Relaxed surfaces of LiCu5Zn4Mg3Al4Se16 (P1)

Miller indices refer to the conventional cell with roughly a = 8.1 Å, b = 8.1 Å, c = 11.3 Å, alpha = 90.0°, beta = 90.0°, gamma = 90.0°. A slab's termination, or an adsorbate's site, needn't be the most stable one. Unless it was free, the lattice is the bulk crystal's, which may come from another functional.

A (100) slab (8 Al, 10 Cu, 2 Li, 6 Mg, 32 Se and 8 Zn atoms), relaxed in r2SCAN with the first 33 atoms held:
66
Lattice="8.0387 0 0 -0.0183 11.329 0 0 0 28.4454" pbc="T T F"
Se 3.899 1.325 11.14
Zn 5.976 2.679 11.131
Se 7.988 1.364 11.213
Cu 1.908 2.767 11.217
Se 3.939 6.934 11.233
Se 7.849 6.907 11.181
Mg 1.866 8.437 11.218
Zn 5.902 8.425 11.22
Al 7.906 0.023 13.17
Li 3.803 2.628 13.167
Se 1.897 4.197 13.209
Se 5.844 4.155 13.207
Al 3.869 5.6 13.228
Cu 7.892 5.567 13.202
Se 5.935 9.93 13.172
Se 1.835 9.998 13.227
Cu 3.914 11.279 13.195
Se 7.907 1.332 15.218
Se 3.887 6.896 15.224
Mg 1.857 8.427 15.229
Mg 5.906 8.428 15.235
Se 3.883 1.331 15.286
Zn 5.938 2.769 15.296
Zn 1.811 2.859 15.32
Se 7.895 6.852 15.268
Se 1.87 9.987 17.243
Cu 7.88 0.016 17.278
Se 1.853 4.2 17.327
Se 5.882 4.209 17.262
Al 7.908 5.519 17.266
Cu 3.843 5.562 17.276
Se 5.869 9.927 17.303
Al 3.88 11.26 17.276
Se 3.912 6.684 6.76
Se 7.96 1.27 6.951
Se 7.909 6.718 7.171
Se 3.907 1.279 7.259
Mg 2.012 7.948 7.591
Mg 5.782 7.945 7.657
Zn 6.046 2.333 7.766
Zn 1.784 2.387 7.86
Cu 3.868 5.792 8.972
Cu 7.911 0.176 9.074
Se 5.867 4.228 9.246
Al 7.931 5.473 9.185
Se 1.869 9.951 9.156
Al 3.9 11.224 9.182
Se 1.938 4.262 9.323
Se 5.922 9.919 9.252
Se 3.884 1.416 19.163
Se 0.024 1.49 19.222
Zn 5.98 2.709 19.211
Se 3.893 7.027 19.221
Se 7.832 6.902 19.251
Zn 5.911 8.458 19.325
Cu 2.029 3.047 19.433
Mg 1.824 8.502 19.366
Al 3.715 5.043 20.446
Cu 3.861 10.86 20.622
Al 7.87 10.973 20.62
Cu 7.793 4.989 20.683
Se 5.669 4.022 21.294
Se 5.918 9.876 21.319
Se 1.794 10.003 21.445
Se 1.837 4.193 21.545
Li 3.636 2.296 21.63

A (100) slab (8 Al, 10 Cu, 2 Li, 6 Mg, 32 Se and 8 Zn atoms), relaxed in r2SCAN with the first 33 atoms held:
66
Lattice="8.0387 0 0 -0.0183 11.329 0 0 0 28.5739" pbc="T T F"
Se 7.93 1.317 11.247
Se 3.906 1.315 11.316
Zn 1.834 2.843 11.35
Zn 5.962 2.754 11.326
Se 7.919 6.837 11.297
Se 3.911 6.881 11.253
Mg 1.881 8.412 11.259
Mg 5.93 8.413 11.264
Cu 7.903 0.001 13.307
Se 5.906 4.194 13.291
Cu 3.867 5.546 13.306
Al 7.932 5.504 13.296
Se 5.893 9.912 13.333
Se 1.894 9.972 13.272
Al 3.904 11.244 13.306
Se 1.877 4.184 13.356
Se 3.899 1.325 15.227
Zn 5.976 2.679 15.218
Se 7.988 1.364 15.3
Cu 1.908 2.767 15.304
Se 3.939 6.934 15.32
Se 7.849 6.907 15.268
Mg 1.866 8.437 15.305
Zn 5.902 8.425 15.307
Al 7.906 0.023 17.257
Li 3.803 2.628 17.254
Se 1.897 4.197 17.296
Se 5.844 4.155 17.295
Al 3.869 5.6 17.315
Cu 7.892 5.567 17.289
Se 5.935 9.93 17.259
Se 1.835 9.998 17.314
Cu 3.914 11.279 17.282
Se 7.848 6.751 6.912
Se 7.974 1.206 7.142
Se 3.85 1.297 7.063
Se 3.993 6.842 7.269
Zn 5.916 2.251 7.59
Mg 1.785 8.027 7.626
Cu 1.868 2.395 7.707
Zn 6.078 7.986 7.775
Cu 3.956 0.035 9.097
Cu 7.952 5.781 9.077
Li 3.844 2.644 9.15
Se 5.945 9.928 9.208
Se 1.892 9.971 9.235
Al 7.941 11.325 9.169
Se 1.879 4.209 9.274
Se 5.912 4.152 9.267
Al 3.898 5.552 9.252
Se 7.909 1.383 19.259
Se 7.896 6.909 19.326
Se 3.88 6.957 19.284
Se 3.881 1.382 19.373
Zn 5.934 2.829 19.428
Zn 1.828 2.886 19.419
Mg 1.846 8.512 19.422
Mg 5.908 8.509 19.409
Cu 3.865 5.125 20.789
Al 7.896 5.116 20.826
Cu 7.897 10.917 20.799
Al 3.868 10.888 20.869
Se 1.841 4.114 21.518
Se 5.903 4.113 21.489
Se 5.862 9.934 21.541
Se 1.882 9.929 21.56

A (010) slab (8 Al, 10 Cu, 2 Li, 6 Mg, 32 Se and 8 Zn atoms), relaxed in r2SCAN with the first 33 atoms held:
66
Lattice="8.0577 0 0 -0.0215 11.329 0 0 0 28.4913" pbc="T T F"
Se 3.911 1.369 11.199
Se 7.927 1.388 11.246
Mg 1.899 2.926 11.222
Mg 5.911 2.944 11.224
Se 8 7.176 11.22
Zn 5.991 8.513 11.17
Se 3.882 7.17 11.252
Cu 1.888 8.597 11.255
Al 3.898 5.771 13.226
Cu 7.947 5.817 13.212
Li 3.832 8.743 13.155
Se 1.802 10.042 13.243
Se 5.948 10.044 13.239
Cu 3.876 0.092 13.28
Al 7.957 0.119 13.258
Se 1.905 4.433 13.293
Se 5.897 4.479 13.252
Se 7.976 1.455 15.245
Se 3.869 7.219 15.199
Se 7.923 7.173 15.249
Se 3.844 1.444 15.299
Zn 1.889 2.946 15.258
Mg 5.904 2.95 15.274
Zn 5.955 8.609 15.297
Zn 1.789 8.691 15.322
Cu 7.947 0.04 17.24
Se 1.842 4.467 17.202
Cu 3.86 5.81 17.249
Al 3.839 0.025 17.254
Se 5.928 4.529 17.26
Al 7.925 5.866 17.277
Se 1.863 10.009 17.332
Se 5.868 10.049 17.263
Se 8.007 1.319 6.866
Se 3.87 7.148 6.933
Se 3.833 1.339 7.244
Se 7.937 7.136 7.253
Mg 6.019 2.547 7.609
Zn 1.753 2.489 7.742
Zn 1.993 8.242 7.831
Zn 5.798 8.182 7.762
Cu 7.963 0.252 8.999
Cu 3.898 5.978 9.006
Se 1.901 4.456 9.165
Se 5.915 4.507 9.203
Al 7.942 5.812 9.225
Al 3.847 11.316 9.202
Se 1.831 10.069 9.336
Se 5.928 10.071 9.258
Se 3.921 1.467 19.171
Se 7.922 7.253 19.226
Zn 5.852 8.527 19.2
Se 7.939 1.384 19.282
Mg 1.857 2.964 19.319
Se 3.711 7.305 19.265
Mg 5.965 2.992 19.359
Cu 1.666 8.888 19.501
Al 0.017 10.677 20.445
Al 3.857 5.372 20.604
Cu 7.892 5.388 20.688
Cu 3.955 11.015 20.702
Se 5.995 9.905 21.282
Se 1.894 4.428 21.409
Se 5.828 4.47 21.44
Li 3.864 8.52 21.522
Se 1.961 10.093 21.612

A (1-11) slab (12 Al, 15 Cu, 3 Li, 9 Mg, 48 Se and 12 Zn atoms), relaxed in r2SCAN with the first 45 atoms held:
99
Lattice="11.3651 0 0 5.6714 12.6692 0 0 0 29.5753" pbc="T T F"
Se 12.675 2.954 11.535
Se 6.933 2.952 11.578
Se 9.782 9.393 11.551
Se 15.5 9.377 11.582
Cu 8.395 1.128 12.222
Cu 11.261 7.522 12.207
Cu 2.732 1.096 12.256
Cu 5.575 7.539 12.305
Se 4.186 5.631 12.948
Se 7.034 11.9 12.938
Se 12.624 11.883 12.891
Se 9.816 5.708 12.97
Zn 5.59 3.679 13.518
Mg 11.249 3.676 13.512
Li 11.153 9.883 13.474
Cu 8.435 10.025 13.509
Zn 14.169 10.012 13.524
Se 9.863 1.621 14.098
Se 4.213 1.72 14.102
Se 7.048 8.151 14.119
Se 12.711 8.077 14.175
Al 14.131 6.199 14.79
Al 8.377 6.306 14.801
Al 5.594 12.469 14.75
Al 11.247 12.541 14.804
Se 6.999 4.415 15.402
Se 9.842 10.668 15.412
Se 15.525 10.657 15.444
Se 12.688 4.435 15.472
Zn 5.573 8.714 15.933
Mg 8.439 2.409 16.046
Mg 2.742 2.41 16.081
Zn 11.276 8.774 16.196
Se 7.006 0.402 16.631
Se 4.113 6.842 16.648
Se 1.264 0.401 16.675
Se 9.831 6.826 16.678
Cu 5.592 4.971 17.304
Cu 8.397 11.246 17.319
Cu 11.271 4.987 17.402
Cu 14.099 11.213 17.353
Se 9.882 3.08 18.045
Se 6.955 9.332 17.987
Se 12.73 9.349 18.035
Se 4.147 3.157 18.067
Se 6.674 1.79 7.584
Se 1.082 1.59 7.721
Se 9.56 8.116 7.689
Se 3.974 8.44 7.668
Li 16.559 12.23 8.02
Cu 8.36 3.12 8.211
Cu 11.171 9.607 8.203
Mg 5.164 6.555 8.693
Cu 8.092 0.531 8.913
Se 4.143 4.265 8.876
Zn 10.964 6.635 8.893
Zn 2.426 0.146 9.011
Se 10.068 4.339 9.069
Se 7.002 10.668 9.093
Se 12.83 10.87 9.063
Al 5.588 2.511 9.573
Al 14.159 8.92 9.585
Al 11.349 2.345 9.652
Al 8.388 8.816 9.68
Se 9.896 0.538 10.37
Se 4.25 0.627 10.41
Se 7.01 6.987 10.373
Se 12.765 7.03 10.368
Mg 2.792 4.902 10.904
Zn 11.236 11.275 10.853
Mg 8.406 4.94 10.989
Zn 5.623 11.248 11.087
Li 5.579 7.348 18.488
Zn 11.24 1.105 18.571
Zn 8.524 7.523 18.624
Mg 5.63 1.181 18.68
Cu 14.152 7.527 18.718
Se 7.103 5.446 19.192
Se 12.779 5.573 19.199
Se 9.891 11.749 19.178
Se 15.65 11.742 19.164
Al 11.25 9.856 19.873
Al 8.501 3.548 19.975
Al 2.777 3.737 19.97
Al 5.716 9.96 20.041
Se 1.425 1.747 20.41
Zn 10.926 6.008 20.596
Se 4.429 7.948 20.56
Se 9.777 8.109 20.586
Se 7.065 1.816 20.701
Zn 5.286 5.622 20.782
Mg 13.824 12.23 20.804
Cu 13.762 8.932 20.855
Mg 8.147 12.147 20.933
Cu 11.182 2.949 21.416
Se 3.948 4.159 21.931
Se 9.605 4.458 21.894
Se 12.414 10.448 21.873
Se 6.765 10.485 22.011

A (111) slab (12 Al, 15 Cu, 3 Li, 9 Mg, 48 Se and 12 Zn atoms), relaxed in r2SCAN with the first 45 atoms held:
99
Lattice="11.3986 0 0 5.6847 12.6733 0 0 0 29.6075" pbc="T T F"
Se 9.904 0.511 11.538
Se 4.244 0.468 11.583
Se 7.118 6.915 11.587
Se 12.783 6.899 11.619
Cu 14.192 11.329 12.24
Cu 5.691 5.021 12.288
Cu 11.31 5.075 12.311
Cu 8.448 11.308 12.251
Se 7.139 3.183 12.945
Se 9.902 9.459 12.923
Se 15.635 9.456 12.92
Se 12.784 3.224 12.973
Li 5.616 7.463 13.392
Mg 11.33 1.215 13.548
Zn 8.592 7.47 13.503
Mg 5.662 1.193 13.554
Zn 14.083 7.614 13.597
Se 12.732 11.818 14.123
Se 4.176 5.604 14.198
Se 9.959 5.631 14.235
Se 7.074 11.884 14.192
Al 2.782 3.714 14.835
Al 8.52 3.835 14.817
Al 11.331 9.986 14.795
Al 5.615 10.078 14.808
Se 7.029 8.168 15.394
Se 4.172 1.885 15.511
Se 9.886 1.978 15.499
Se 12.693 8.159 15.493
Zn 5.62 6.234 16.15
Cu 11.34 6.262 16.106
Zn 8.47 12.597 16.095
Mg 14.172 12.603 16.071
Se 9.876 10.637 16.618
Se 7.07 4.352 16.698
Se 12.804 4.368 16.667
Se 15.614 10.594 16.663
Cu 8.479 8.782 17.32
Cu 14.134 8.761 17.331
Cu 5.597 2.528 17.391
Cu 11.377 2.474 17.368
Se 1.426 0.636 18.025
Se 4.19 6.912 18.002
Se 9.922 6.909 18
Se 7.072 0.677 18.052
Li 11.689 7.788 7.616
Se 7.427 5.764 7.694
Se 13.057 5.794 7.677
Se 10.219 11.867 7.749
Se 15.792 12.042 7.677
Cu 2.91 0.668 8.184
Cu 5.881 7.247 8.385
Mg 11.602 4.136 8.765
Mg 6.078 4.019 8.923
Zn 14.57 10.556 8.933
Se 7.138 1.76 9.025
Se 1.22 1.848 9.072
Zn 8.791 10.462 9.072
Se 4.062 8.309 9.165
Se 9.873 8.269 9.176
Al 16.93 12.569 9.623
Al 5.692 0.002 9.721
Al 8.515 6.356 9.733
Al 14.15 6.399 9.701
Se 4.153 4.567 10.411
Se 6.927 10.765 10.45
Se 12.707 10.753 10.395
Se 9.818 4.461 10.459
Zn 8.445 2.4 11.006
Mg 2.811 2.474 11.029
Cu 5.639 8.761 10.969
Zn 11.355 8.791 11.103
Li 11.286 4.928 18.483
Zn 2.859 4.969 18.639
Mg 11.305 11.363 18.648
Zn 8.384 5.064 18.693
Mg 5.606 11.37 18.705
Se 9.82 3.02 19.214
Se 6.999 9.254 19.169
Se 12.699 9.299 19.232
Se 4.18 3.034 19.265
Al 8.416 1.105 20.039
Al 2.691 1.286 19.993
Al 5.537 7.454 19.964
Al 11.315 7.452 19.952
Se 6.839 5.486 20.518
Se 12.713 5.565 20.486
Se 9.725 12.006 20.583
Zn 14.585 9.774 20.689
Se 15.528 11.973 20.664
Cu 5.947 3.162 20.763
Zn 11.669 3.369 20.762
Mg 8.693 9.705 20.958
Cu 5.721 0.614 21.418
Cu 8.555 6.662 21.392
Se 4.319 8.085 21.816
Se 1.414 1.713 21.872
Se 7.442 1.915 22.03
Se 10.231 8.034 22.008

A (-111) slab (12 Al, 15 Cu, 3 Li, 9 Mg, 48 Se and 12 Zn atoms), relaxed in r2SCAN with the first 45 atoms held:
99
Lattice="11.3651 0 0 -5.6667 12.6944 0 0 0 29.5668" pbc="T T F"
Se -4.373 10.818 11.528
Se 1.303 10.75 11.502
Se -1.539 4.381 11.601
Se 4.143 4.362 11.574
Cu 11.241 0.003 12.234
Cu 2.699 6.238 12.246
Cu -0.104 12.609 12.189
Cu 8.401 6.246 12.292
Se 1.35 1.824 12.823
Se 7.013 1.825 12.917
Se -1.483 8.099 12.891
Se 4.167 8.038 12.968
Zn -0.125 3.616 13.453
Mg -2.954 10.1 13.517
Mg 2.743 10.071 13.496
Zn 5.577 3.863 13.562
Se -1.549 12.14 14.1
Se 4.186 12.076 14.149
Se 1.256 5.634 14.181
Se 7.032 5.682 14.196
Al 2.679 1.272 14.711
Al 8.432 1.199 14.791
Al 5.592 7.476 14.819
Al -0.12 7.562 14.793
Se 4.132 3.089 15.413
Se 9.78 3.074 15.382
Se 1.31 9.345 15.456
Se 6.933 9.379 15.483
Cu 8.433 5.023 16.041
Li -0.214 4.91 16.134
Zn 2.802 5.027 16.062
Mg -0.116 11.364 16.056
Zn 5.59 11.37 16.056
Se 1.301 0.627 16.588
Se 6.99 0.695 16.614
Se -1.526 6.934 16.66
Se 4.157 6.952 16.688
Cu -0.107 2.486 17.275
Cu 5.572 2.574 17.32
Cu -2.97 8.809 17.333
Cu 2.732 8.817 17.379
Se 7.046 4.395 17.91
Se 1.343 4.396 18.003
Se 4.213 10.671 17.977
Se -1.502 10.609 18.054
Se 1.573 11.921 7.58
Se 4.42 5.526 7.673
Se -1.258 5.563 7.652
Se -4.169 11.886 7.685
Cu 8.504 4.137 8.303
Cu 2.92 4.021 8.423
Zn 5.726 0.391 8.791
Mg 2.997 7.303 8.778
Mg -2.594 7.358 8.793
Zn 0.21 0.645 8.917
Se 4.14 9.503 8.895
Se -1.437 9.543 8.994
Se 1.064 2.949 9.094
Se 6.792 2.922 9.125
Al 2.669 11.263 9.534
Al -3.014 11.244 9.584
Al -0.167 4.899 9.681
Al 5.546 4.959 9.683
Se 9.72 0.432 10.394
Se 3.998 0.475 10.365
Se 1.177 6.777 10.432
Se 6.944 6.772 10.395
Cu 2.666 2.56 10.858
Zn -0.153 8.862 10.946
Mg 5.51 8.856 10.927
Zn 8.467 2.453 10.968
Li 5.385 2.315 11.113
Zn 5.593 6.215 18.526
Zn -0.074 6.419 18.621
Mg -3.003 12.55 18.634
Mg 2.713 12.609 18.631
Se 4.091 1.973 19.166
Se 9.789 2.02 19.165
Se 1.265 8.324 19.214
Se 6.881 8.25 19.249
Al 8.338 3.827 19.814
Al 2.752 3.828 19.932
Al -0.133 10.149 20.015
Al 5.488 10.204 20
Se -1.689 5.76 20.42
Se 3.961 5.857 20.395
Zn 5.925 1.41 20.603
Zn -2.546 8.099 20.624
Cu 3.021 8.215 20.679
Se -4.362 11.924 20.665
Se 1.299 11.986 20.656
Mg 0.213 1.444 20.828
Cu 5.595 4.533 21.204
Cu 0.036 4.671 21.371
Li 5.578 7.539 21.565
Se 7.203 3.083 21.799
Se 1.642 3.215 21.947
Se -1.338 9.539 21.911
Se 4.349 9.584 21.934

A (11-2) slab (12 Al, 15 Cu, 3 Li, 9 Mg, 48 Se and 12 Zn atoms), relaxed in r2SCAN with the first 33 atoms held:
99
Lattice="11.3986 0 0 -0.055 16.0487 0 0 0 24.6023" pbc="T T F"
Se 4.2 13.983 11.171
Cu 11.31 15.951 11.243
Se 4.231 1.86 11.332
Se 10.014 1.904 11.318
Cu -0.004 3.878 11.305
Zn 5.675 3.911 11.345
Se 4.245 5.883 11.283
Se 9.977 5.879 11.285
Al 11.356 7.867 11.286
Se 4.218 9.761 11.323
Mg -0.024 11.889 11.307
Mg 5.644 11.891 11.285
Se 9.884 13.964 11.264
Cu 5.691 15.912 11.287
Al 5.673 7.826 11.37
Se 9.956 9.79 11.378
Al 8.575 1.893 13.206
Zn 8.425 5.945 13.246
Se 1.386 15.999 13.208
Se 7.139 15.96 13.238
Al 2.837 1.873 13.327
Se 1.461 3.817 13.28
Se 7.125 3.842 13.305
Li 11.357 5.703 13.325
Se 1.371 7.825 13.284
Se 7.035 7.916 13.323
Cu 2.822 9.846 13.304
Cu 8.476 9.85 13.328
Mg 2.802 13.883 13.296
Zn 8.498 13.904 13.309
Zn 2.934 5.81 13.354
Se 1.362 11.787 13.431
Se 7.102 11.874 13.39
Se 4.088 5.837 6.955
Se 9.891 9.906 6.973
Se 9.886 5.684 7.141
Se 4.059 9.957 7.081
Se 4.041 13.953 7.088
Se 4.287 1.879 7.33
Se 9.983 1.887 7.286
Se 9.83 13.889 7.268
Mg 11.078 7.874 7.637
Mg 5.26 7.937 7.732
Cu 10.925 11.828 7.836
Cu 5.094 11.955 7.776
Cu 5.291 15.74 7.827
Al 5.111 4.005 7.852
Zn 10.979 15.833 7.921
Al 10.994 3.87 8.037
Cu 3.02 5.849 9.131
Zn 2.892 9.939 9.141
Mg 8.61 9.922 9.108
Al 2.905 13.865 9.108
Zn 2.743 1.842 9.241
Cu 8.651 5.862 9.189
Se 7.067 11.963 9.18
Al 8.543 13.836 9.236
Li 5.757 1.704 9.347
Zn 8.638 1.724 9.321
Se 7.05 3.887 9.274
Se 1.453 11.933 9.252
Se 7.126 15.819 9.31
Se 1.487 3.928 9.389
Se 1.481 7.824 9.427
Se 7.113 7.77 9.447
Se 1.442 15.837 9.378
Se 4.287 1.98 15.238
Se 9.976 2.013 15.184
Se 10.012 9.926 15.196
Se 4.31 5.896 15.346
Zn 11.301 7.893 15.345
Se 4.412 9.81 15.263
Al 5.672 11.917 15.315
Se 9.894 13.828 15.344
Cu 0.264 3.829 15.418
Cu 5.865 3.968 15.399
Se 9.839 5.86 15.361
Al -0.027 11.946 15.384
Se 4.237 13.805 15.407
Mg 0.009 15.927 15.425
Cu 5.934 7.767 15.475
Mg 5.751 15.878 15.476
Al 7.712 5.926 16.475
Zn 2.369 9.929 16.495
Al 2.377 5.767 16.654
Zn 8.199 9.932 16.67
Zn 2.456 1.841 16.815
Cu 2.277 13.927 16.803
Cu 8.043 14.029 16.821
Mg 8.154 1.94 16.942
Se 1.378 7.817 17.299
Se 6.957 11.851 17.342
Se 1.25 11.832 17.364
Se 1.355 3.903 17.555
Se 6.91 4.066 17.574
Se 7.174 7.941 17.586
Li 5.454 9.809 17.611
Se 1.346 15.94 17.559
Se 6.985 15.913 17.659

A (-112) slab (12 Al, 15 Cu, 3 Li, 9 Mg, 48 Se and 12 Zn atoms), relaxed in r2SCAN with the first 33 atoms held:
99
Lattice="11.3651 0 0 0.0293 16.0908 0 0 0 24.5936" pbc="T T F"
Se 1.303 9.979 11.173
Se 6.992 10.052 11.176
Cu 11.261 11.959 11.237
Se 7.048 13.972 11.235
Zn 11.246 0.049 11.291
Se 6.925 1.924 11.319
Se 1.336 1.975 11.318
Al 5.549 3.948 11.29
Al 11.261 3.874 11.342
Mg 5.553 7.953 11.286
Zn 11.259 7.959 11.285
Cu 5.575 12.058 11.252
Se 1.346 14.002 11.323
Zn 5.573 15.871 11.266
Se 6.979 5.849 11.356
Se 1.237 5.89 11.37
Se 9.816 12.119 13.198
Al 8.377 14.045 13.201
Cu 2.737 1.933 13.277
Zn 8.471 1.943 13.295
Se 4.143 3.942 13.26
Se 9.827 3.968 13.28
Cu 2.699 5.933 13.305
Cu 8.401 5.956 13.346
Se 9.882 7.903 13.328
Mg 2.743 9.965 13.279
Mg 8.411 10 13.29
Se 4.186 12.074 13.265
Al 2.766 14.001 13.299
Se 4.113 15.966 13.268
Se 9.831 15.99 13.292
Li 5.455 1.855 13.401
Se 4.167 7.869 13.421
Se 1.493 1.829 6.927
Se 6.989 5.841 7.006
Se 1.36 5.986 6.952
Se 7.003 13.978 7.024
Se 7.043 1.81 7.146
Se 1.471 9.975 7.14
Se 7.143 9.943 7.21
Se 1.24 14.022 7.399
Mg 0.222 3.931 7.61
Zn 5.958 3.893 7.793
Cu 0.372 7.939 7.766
Cu 6.085 7.867 7.767
Al 0.379 0.101 7.914
Zn 0.16 11.747 7.867
Zn 6.018 11.937 7.862
Al 6.106 15.93 7.905
Mg 8.33 5.948 9.126
Mg 2.625 5.965 9.105
Cu 8.184 14.026 9.105
Cu 2.44 1.877 9.154
Cu 8.245 1.946 9.209
Se 4.132 8.03 9.176
Al 2.692 9.926 9.174
Al 8.369 9.886 9.217
Se 9.864 8.018 9.262
Se 4.112 11.921 9.328
Se 9.667 11.962 9.319
Zn 2.833 13.961 9.298
Se 4.164 16.028 9.268
Se 9.835 16.061 9.264
Se 4.114 3.794 9.365
Se 9.814 3.819 9.416
Li 11.02 13.926 9.447
Se 6.94 14.039 15.147
Se 1.226 1.881 15.186
Se 1.282 14.137 15.181
Zn 11.252 3.921 15.277
Zn 5.626 4.106 15.291
Se 1.21 5.988 15.292
Se 6.991 6.045 15.278
Cu 10.988 0.018 15.439
Se 7.031 1.919 15.355
Al 5.575 7.99 15.397
Al 11.178 8.037 15.35
Se 1.3 9.903 15.369
Se 6.952 9.956 15.374
Zn 5.482 11.952 15.433
Cu 5.442 15.984 15.364
Mg 11.17 11.98 15.454
Al 3.132 1.907 16.513
Al 9.03 1.821 16.643
Zn 3.221 6.009 16.584
Cu 8.852 5.959 16.666
Cu 3.238 9.992 16.775
Cu 8.863 10.075 16.787
Mg 3.167 14.015 16.863
Mg 8.707 13.933 16.951
Se 4.158 3.89 17.261
Se 9.852 3.895 17.323
Se 9.923 7.945 17.336
Se 4.288 7.937 17.384
Se 4.241 0.122 17.466
Se 4.325 11.944 17.511
Se 9.952 11.948 17.639
Se 9.961 16.049 17.612
Li 11.327 5.968 17.671
